Relaxed point defects in MoReB (Fmmm)

Each is one defect in a periodic cell, named by the atoms that it adds and removes. Nearby atoms may have rearranged, and its site needn't be the most stable one. Unless it was free, the lattice is the bulk crystal's, which may come from another functional.

Cu in place of one Mo atom (B32CuMo31Re32), relaxed in r2SCAN:
96
Lattice="7.7277 7.8488 0 -7.7277 0 -9.3167 -15.4553 15.6977 -18.6334" pbc="T T T"
Mo -20.639 15.698 -25.653
Mo -16.751 19.609 -25.605
B -17.392 17.648 -24.466
B -13.502 21.585 -24.425
Re -19.312 14.38 -23.288
Mo -16.743 15.699 -23.288
Re -15.46 18.293 -23.275
Mo -12.884 19.623 -23.291
B -13.502 17.662 -22.153
B -17.379 13.738 -22.108
Mo -16.751 11.76 -20.977
Re -15.412 17.021 -20.95
Re -11.6 18.3 -20.96
Re -11.585 20.946 -20.96
Re -15.411 14.377 -20.95
Mo -12.912 15.698 -20.928
B -9.668 17.661 -19.785
B -9.638 21.583 -19.817
B -13.541 13.766 -19.714
B -13.541 17.633 -19.718
Mo -12.884 11.762 -18.632
Re -11.61 14.385 -18.633
Cu -14.206 15.7 -18.632
Mo -9.001 15.699 -18.633
Re -11.61 17.014 -18.632
Re -7.733 18.307 -18.632
Mo -10.288 19.622 -18.633
Re -7.737 20.914 -18.633
B -13.541 13.766 -17.551
B -13.523 9.808 -17.457
B -9.668 13.737 -17.48
B -9.668 17.661 -17.48
Mo -12.877 7.85 -16.294
Re -11.584 10.452 -16.305
Mo -9.023 11.788 -16.288
Re -11.6 13.099 -16.305
Re -7.725 14.379 -16.305
Mo -10.311 15.699 -16.326
Re -7.725 17.019 -16.305
Mo -6.423 19.636 -16.311
B -9.652 9.811 -15.156
B -9.664 13.751 -15.151
B -5.799 13.731 -15.136
B -5.799 17.667 -15.14
Re -11.584 6.531 -13.977
Mo -9.015 7.85 -13.977
Re -11.585 9.17 -13.977
Re -7.733 10.444 -13.99
Mo -10.296 11.775 -13.974
Mo -5.157 11.774 -13.974
Re -7.733 13.106 -13.958
Mo -6.429 15.7 -13.981
B -9.664 5.902 -12.798
B -9.664 9.799 -12.799
B -5.799 9.819 -12.809
B -5.774 13.737 -12.84
Mo -9.023 3.94 -11.66
Mo -5.15 7.85 -11.654
Re -7.725 6.53 -11.643
Re -7.725 9.17 -11.643
Re -3.857 10.452 -11.644
Mo -6.423 11.788 -11.637
Re -3.872 13.099 -11.643
Mo -2.583 15.699 -11.623
B -5.795 5.893 -10.487
B -5.795 9.808 -10.491
B -1.91 9.815 -10.499
B -1.941 13.737 -10.469
Mo -5.156 3.937 -9.316
Re -3.85 6.531 -9.316
Mo -1.327 7.849 -9.316
Mo -6.413 7.851 -9.316
Re -3.85 9.17 -9.316
Re -0.009 10.483 -9.316
Mo -2.56 11.776 -9.316
Re -0.006 13.09 -9.316
B -5.813 1.936 -8.231
B -5.796 5.893 -8.144
B -1.911 5.885 -8.131
B -1.91 9.815 -8.133
Re -3.872 2.602 -6.988
Re -3.857 5.248 -6.988
Re 0.044 6.529 -6.999
Mo -2.546 7.851 -6.992
Re 0.043 9.172 -6.998
Mo 1.304 11.763 -6.994
B -1.924 5.889 -5.84
B 1.953 9.813 -5.795
Re -3.857 1.321 -4.655
Mo -2.569 3.926 -4.657
Re -0.006 5.257 -4.674
Mo 1.298 7.851 -4.651
B -1.924 1.962 -3.476
B 1.928 5.882 -3.496
Mo 1.304 3.914 -2.32
Mo 5.182 7.851 -2.324

Cu in place of one Re atom (B32CuMo32Re31), relaxed in r2SCAN:
96
Lattice="7.7277 7.8488 0 -7.7277 0 -9.3167 -15.4553 15.6977 -18.6334" pbc="T T T"
Mo -20.606 15.699 -25.614
Mo -16.746 19.623 -25.631
B -13.535 21.587 -24.47
B -17.386 17.668 -24.449
Re -19.317 14.375 -23.291
Mo -16.745 15.698 -23.295
Re -15.453 18.302 -23.297
Mo -12.89 19.628 -23.282
B -17.371 13.738 -22.12
B -13.515 17.652 -22.129
Mo -16.746 11.775 -20.951
Mo -12.878 15.699 -20.968
Re -15.452 17.039 -20.954
Re -11.585 18.296 -20.955
Re -11.581 20.944 -20.971
Re -15.454 14.387 -20.94
B -13.513 13.744 -19.8
B -13.519 17.662 -19.828
B -9.655 17.658 -19.77
B -9.664 21.593 -19.789
Re -15.452 10.446 -18.632
Mo -12.868 11.788 -18.633
Re -15.452 13.098 -18.633
Re -11.587 14.362 -18.632
Mo -14.156 15.708 -18.633
Mo -9.013 15.683 -18.632
Re -11.6 17.019 -18.633
Mo -10.309 19.635 -18.633
B -13.522 9.809 -17.501
B -13.514 13.744 -17.465
B -9.66 13.729 -17.455
B -9.655 17.658 -17.495
Mo -12.887 7.858 -16.304
Re -11.595 10.448 -16.309
Mo -9.016 11.765 -16.309
Re -11.595 13.096 -16.293
Re -7.726 14.368 -16.293
Mo -10.291 15.705 -16.305
Re -7.725 17.024 -16.298
Mo -6.432 19.621 -16.315
B -5.795 13.734 -15.152
B -9.662 9.803 -15.146
B -9.655 13.734 -15.145
B -5.792 17.667 -15.124
Re -11.59 6.526 -13.973
Mo -9.018 7.849 -13.97
Re -11.588 9.177 -13.975
Re -7.726 10.453 -13.967
Mo -10.288 11.776 -13.983
Mo -5.162 11.779 -13.983
Re -7.724 13.096 -13.965
Mo -6.434 15.696 -13.977
B -9.655 5.885 -12.802
B -9.659 9.819 -12.816
B -5.792 9.818 -12.823
B -5.808 13.738 -12.795
Re -7.726 6.519 -11.655
Re -3.868 13.095 -11.655
Mo -9.016 3.916 -11.639
Mo -5.159 7.857 -11.644
Re -7.725 9.175 -11.65
Re -3.867 10.448 -11.639
Mo -6.432 11.772 -11.633
Mo -2.564 15.704 -11.643
B -5.79 5.88 -10.501
B -1.932 9.813 -10.524
B -1.933 13.729 -10.494
B -5.794 9.809 -10.448
Cu -7.725 2.642 -9.316
Mo -5.158 3.92 -9.316
Re -7.724 5.297 -9.316
Re -3.863 6.514 -9.316
Mo -6.436 7.833 -9.316
Mo -1.293 7.863 -9.316
Re -3.847 9.17 -9.316
Mo -2.563 11.766 -9.316
B -1.936 5.895 -8.159
B -5.791 1.964 -8.12
B -5.79 5.88 -8.131
B -1.933 9.813 -8.107
Re -3.857 2.598 -6.993
Re -3.854 5.247 -6.977
Re 0.001 6.538 -7.008
Mo -2.573 7.846 -6.981
Re 0.003 9.189 -6.993
Mo 1.293 11.763 -6.994
B -1.916 5.889 -5.829
B 1.939 9.803 -5.82
Re -3.86 1.328 -4.657
Re 0.003 5.248 -4.667
Mo 1.294 7.847 -4.654
Mo -2.561 3.928 -4.649
B -1.935 1.954 -3.486
B 1.933 5.885 -3.479
Mo 1.293 3.914 -2.322
Mo 5.155 7.846 -2.334

Cu in place of one B atom (B31CuMo32Re32), relaxed in r2SCAN:
96
Lattice="7.7277 7.8488 0 -7.7277 0 -9.3167 -15.4553 15.6977 -18.6334" pbc="T T T"
Mo -20.593 15.614 -25.579
Mo -16.734 19.628 -25.62
B -17.355 17.652 -24.436
B -13.534 21.564 -24.428
Re -19.316 14.376 -23.289
Mo -16.75 15.697 -23.289
Re -15.455 18.305 -23.29
Mo -12.883 19.625 -23.288
B -17.387 13.735 -22.127
B -13.523 17.66 -22.145
Mo -16.75 11.774 -20.966
Re -15.459 14.376 -20.965
Mo -12.884 15.711 -20.963
Re -15.447 17.023 -20.96
Re -11.6 18.296 -20.96
Re -11.588 20.944 -20.965
B -13.513 13.715 -19.826
B -9.627 17.667 -19.818
B -9.66 21.584 -19.808
B -13.523 17.66 -19.74
Mo -14.182 15.614 -18.676
Re -11.486 17.001 -18.675
Re -15.44 10.447 -18.633
Mo -12.894 11.762 -18.637
Re -15.46 13.086 -18.641
Re -11.588 14.372 -18.63
Mo -9.006 15.692 -18.634
Mo -10.287 19.63 -18.638
B -13.523 9.811 -17.469
B -13.523 13.712 -17.469
B -9.66 13.735 -17.473
B -9.63 17.66 -17.469
Mo -12.894 7.86 -16.3
Re -11.607 10.447 -16.305
Mo -9.032 11.781 -16.299
Re -11.587 13.086 -16.296
Re -7.732 14.384 -16.296
Mo -10.287 15.69 -16.299
Re -7.713 17.024 -16.305
Mo -6.425 19.611 -16.3
B -9.692 9.819 -15.12
B -9.66 13.735 -15.13
B -5.785 13.756 -15.111
B -5.796 17.66 -15.108
Mo -9.024 7.845 -13.971
Re -7.719 10.447 -13.977
Mo -10.297 11.774 -13.972
Mo -5.157 11.76 -13.975
Re -7.731 13.095 -13.972
Re -3.863 14.372 -13.974
Mo -6.436 15.695 -13.971
Re -3.864 17.015 -13.973
B -9.66 5.887 -12.81
B -9.66 9.809 -12.81
B -5.796 9.811 -12.793
B -5.793 13.735 -12.81
Mo -9.024 3.928 -11.65
Mo -2.567 15.694 -11.65
Re -7.728 6.524 -11.647
Mo -5.155 7.846 -11.65
Re -7.728 9.166 -11.648
Re -3.864 10.456 -11.648
Mo -6.436 11.776 -11.65
Re -3.863 13.098 -11.647
B -5.807 5.907 -10.51
B -5.796 9.811 -10.513
B -1.964 9.803 -10.501
B -1.932 13.735 -10.478
Mo -5.137 4.008 -9.359
Re -0.106 10.47 -9.359
Re -3.859 6.536 -9.325
Mo -1.304 7.841 -9.322
Mo -6.425 7.86 -9.321
Re -3.879 9.175 -9.316
Mo -2.586 11.779 -9.317
Re -0.004 13.099 -9.314
Cu -5.796 1.962 -8.152
B -5.796 5.91 -8.152
B -1.962 9.811 -8.152
B -1.932 5.887 -8.148
Re -3.86 5.25 -6.991
Re -0.004 6.523 -6.991
Mo -2.586 7.843 -6.987
Re -3.758 2.621 -6.945
Re -0.106 9.152 -6.945
Mo 1.273 11.857 -6.945
B 1.932 9.811 -5.881
B -1.932 5.887 -5.826
Mo -2.567 3.928 -4.654
Re 0 5.25 -4.657
Mo 1.293 7.862 -4.658
Re 3.855 9.175 -4.661
B -1.932 1.965 -3.494
B 1.93 5.887 -3.494
Mo 1.293 3.912 -2.329
Mo 5.158 7.848 -2.332
